Relaxed crystal structures

NiPt (R-3m), relaxed in r2SCAN:
{"group": "R-3m", "cell": {"a": 2.683, "c": 25.599}, "sites": [["Pt", "6c", 0, 0, 0.1186], ["Ni", "6c", 0, 0, 0.3697]]}

NiPt (P-3m1), relaxed in r2SCAN:
{"group": "P-3m1", "cell": {"a": 2.678, "c": 12.923}, "sites": [["Pt", "1a", 0, 0, 0], ["Pt", "2d", "1/3", "2/3", 0.1896], ["Ni", "2d", "1/3", "2/3", 0.6489], ["Ni", "1b", 0, 0, 0.5]]}

Ni20Pt9 (P-3), relaxed in r2SCAN:
{"group": "P-3", "cell": {"a": 4.856, "c": 17.215}, "sites": [["Pt", "1a", 0, 0, 0], ["Pt", "2d", "1/3", "2/3", 0.002], ["Pt", "6g", 0.3393, 0.0078, 0.1342], ["Ni", "2d", "1/3", "2/3", 0.74], ["Ni", "6g", 0.177, 0.3332, 0.2669], ["Ni", "2d", "1/3", "2/3", 0.3835], ["Ni", "6g", 0.3347, 0.1646, 0.3822], ["Ni", "1b", 0, 0, 0.5], ["Ni", "3f", 0.5, 0, 0.5]]}

NiPt (P4/mmm), relaxed in r2SCAN:
{"group": "P4/mmm", "cell": {"a": 3.813, "c": 28.891}, "sites": [["Pt", "2f", 0, 0.5, 0], ["Pt", "2g", 0, 0, 0.0723], ["Pt", "2h", 0.5, 0.5, 0.0724], ["Ni", "4i", 0, 0.5, 0.1334], ["Pt", "2g", 0, 0, 0.1957], ["Pt", "2h", 0.5, 0.5, 0.1957], ["Ni", "4i", 0, 0.5, 0.2582], ["Pt", "2g", 0, 0, 0.3203], ["Pt", "2h", 0.5, 0.5, 0.3206], ["Ni", "4i", 0, 0.5, 0.3824], ["Pt", "2g", 0, 0, 0.4409], ["Ni", "2h", 0.5, 0.5, 0.441], ["Ni", "2e", 0, 0.5, 0.5]]}

NiPt (P2/m), relaxed in r2SCAN:
{"group": "P2/m", "cell": {"a": 6.465, "b": 2.708, "c": 22.719, "beta": 92.15}, "sites": [["Pt", "1a", 0, 0, 0], ["Pt", "2n", 0.3376, 0.5, 0.0373], ["Pt", "2m", 0.6921, 0, 0.0761], ["Ni", "2n", 0.0156, 0.5, 0.1096], ["Pt", "2m", 0.342, 0, 0.1444], ["Ni", "2n", 0.6966, 0.5, 0.172], ["Ni", "2m", 0.015, 0, 0.2052], ["Ni", "2n", 0.3372, 0.5, 0.2384], ["Pt", "2m", 0.6891, 0, 0.2681], ["Ni", "2n", 0.0132, 0.5, 0.3001], ["Pt", "2m", 0.341, 0, 0.3344], ["Ni", "2n", 0.6748, 0.5, 0.3674], ["Pt", "2m", 0.0086, 0, 0.4021], ["Ni", "2n", 0.3363, 0.5, 0.4345], ["Pt", "2m", 0.6649, 0, 0.4652], ["Ni", "1f", 0, 0.5, 0.5]]}

NiPt (Pm), relaxed in r2SCAN:
{"group": "Pm", "cell": {"a": 4.571, "b": 5.382, "c": 25.903, "beta": 88.3}, "sites": [["Pt", "1a", -0.0016, 0, 0.0464], ["Pt", "1b", 0, 0.5, 0.0479], ["Pt", "2c", 0.4981, 0.2513, 0.0475], ["Pt", "1a", 0.318, 0, 0.1394], ["Ni", "1b", 0.3187, 0.5, 0.1378], ["Pt", "2c", 0.8179, 0.255, 0.1402], ["Ni", "1a", 0.632, 0, 0.2192], ["Ni", "1b", 0.6266, 0.5, 0.2191], ["Ni", "2c", 0.1546, 0.2563, 0.218], ["Pt", "1a", 0.9609, 0, 0.2968], ["Pt", "1b", 0.9625, 0.5, 0.2969], ["Ni", "2c", 0.4692, 0.2501, 0.2966], ["Pt", "1a", 0.3088, 0, 0.3807], ["Pt", "1b", 0.3167, 0.5, 0.3807], ["Ni", "2c", 0.8132, 0.2497, 0.3806], ["Pt", "1a", 0.6554, 0, 0.4633], ["Pt", "1b", 0.6759, 0.5, 0.4643], ["Ni", "2c", 0.1646, 0.2548, 0.4649], ["Pt", "1a", -0.0022, 0, 0.5449], ["Ni", "1b", -0.002, 0.5, 0.5448], ["Ni", "2c", 0.4979, 0.2558, 0.5449], ["Pt", "1a", 0.34, 0, 0.6265], ["Pt", "1b", 0.3201, 0.5, 0.6251], ["Ni", "2c", 0.8313, 0.2549, 0.6248], ["Pt", "1a", 0.6858, 0, 0.7091], ["Pt", "1b", 0.679, 0.5, 0.709], ["Ni", "2c", 0.182, 0.2501, 0.709], ["Pt", "1a", 0.0358, 0, 0.7929], ["Pt", "1b", 0.0338, 0.5, 0.7928], ["Ni", "2c", 0.5266, 0.2499, 0.7932], ["Ni", "1a", 0.363, 0, 0.871], ["Ni", "1b", 0.3622, 0.5, 0.8708], ["Ni", "2c", 0.8452, 0.25, 0.8714], ["Pt", "1a", 0.6767, 0, 0.9521], ["Pt", "1b", 0.6766, 0.5, 0.9524], ["Pt", "2c", 0.1767, 0.2502, 0.9518]]}

Ni3Pt2 (P4mm), relaxed in r2SCAN:
{"group": "P4mm", "cell": {"a": 3.73, "c": 18.213}, "sites": [["Pt", "2c", 0.5, 0, 0.06], ["Pt", "1a", 0, 0, 0.1712], ["Ni", "1b", 0.5, 0.5, 0.17], ["Ni", "2c", 0.5, 0, 0.2657], ["Pt", "1a", 0, 0, 0.362], ["Ni", "1b", 0.5, 0.5, 0.3617], ["Ni", "2c", 0.5, 0, 0.4583], ["Pt", "1a", 0, 0, 0.5543], ["Ni", "1b", 0.5, 0.5, 0.5542], ["Ni", "2c", 0.5, 0, 0.6503], ["Pt", "1a", 0, 0, 0.7469], ["Ni", "1b", 0.5, 0.5, 0.747], ["Ni", "2c", 0.5, 0, 0.8426], ["Pt", "1a", 0, 0, 0.9426], ["Pt", "1b", 0.5, 0.5, 0.9419]]}

Ni23Pt19 (Cmmm), relaxed in r2SCAN:
{"group": "Cmmm", "cell": {"a": 3.774, "b": 11.307, "c": 25.395}, "sites": [["Pt", "2b", 0.5, 0, 0], ["Pt", "4i", 0, 0.1667, 0], ["Pt", "4k", 0, 0, 0.0834], ["Pt", "8n", 0, 0.3332, 0.0834], ["Ni", "4l", 0, 0.5, 0.154], ["Ni", "8n", 0, 0.1649, 0.1537], ["Ni", "4k", 0, 0, 0.2222], ["Pt", "8n", 0, 0.338, 0.223], ["Ni", "4l", 0, 0.5, 0.2927], ["Ni", "8n", 0, 0.1609, 0.2924], ["Ni", "4k", 0, 0, 0.3618], ["Pt", "8n", 0, 0.3376, 0.3617], ["Ni", "4l", 0, 0.5, 0.4308], ["Ni", "8n", 0, 0.1612, 0.4308], ["Ni", "2d", 0, 0, 0.5], ["Pt", "4j", 0, 0.3377, 0.5]]}

NiPt (Pm), relaxed in r2SCAN:
{"group": "Pm", "cell": {"a": 4.584, "b": 5.371, "c": 23.797, "beta": 92.52}, "sites": [["Pt", "1a", 0, 0, 0.0521], ["Pt", "1b", 0.0025, 0.5, 0.0528], ["Pt", "2c", 0.4999, 0.2509, 0.0528], ["Pt", "1a", 0.3592, 0, 0.1544], ["Ni", "1b", 0.3534, 0.5, 0.1502], ["Pt", "2c", 0.8597, 0.2524, 0.1524], ["Ni", "1a", 0.7057, 0, 0.2423], ["Pt", "1b", 0.6875, 0.5, 0.2426], ["Ni", "2c", 0.2106, 0.2468, 0.2412], ["Pt", "1a", 0.0714, 0, 0.331], ["Pt", "1b", 0.0698, 0.5, 0.33], ["Ni", "2c", 0.5708, 0.2412, 0.3299], ["Ni", "1a", 0.4406, 0, 0.4189], ["Pt", "1b", 0.4439, 0.5, 0.4184], ["Ni", "2c", 0.9422, 0.2463, 0.4191], ["Pt", "1a", 0.8, 0, 0.506], ["Pt", "1b", 0.8159, 0.5, 0.5077], ["Ni", "2c", 0.3099, 0.2455, 0.5064], ["Pt", "1a", 0.2029, 0, 0.5991], ["Pt", "1b", 0.1881, 0.5, 0.5977], ["Ni", "2c", 0.6935, 0.2454, 0.5988], ["Ni", "1a", 0.5615, 0, 0.6859], ["Pt", "1b", 0.5608, 0.5, 0.6869], ["Ni", "2c", 0.0606, 0.2466, 0.6861], ["Pt", "1a", 0.9257, 0, 0.774], ["Pt", "1b", 0.9404, 0.5, 0.7765], ["Ni", "2c", 0.427, 0.2447, 0.7751], ["Ni", "1a", 0.2916, 0, 0.8607], ["Ni", "1b", 0.2977, 0.5, 0.8608], ["Ni", "2c", 0.7771, 0.2484, 0.8612], ["Pt", "1a", 0.6407, 0, 0.949], ["Pt", "1b", 0.6415, 0.5, 0.9493], ["Pt", "2c", 0.141, 0.2503, 0.9487]]}
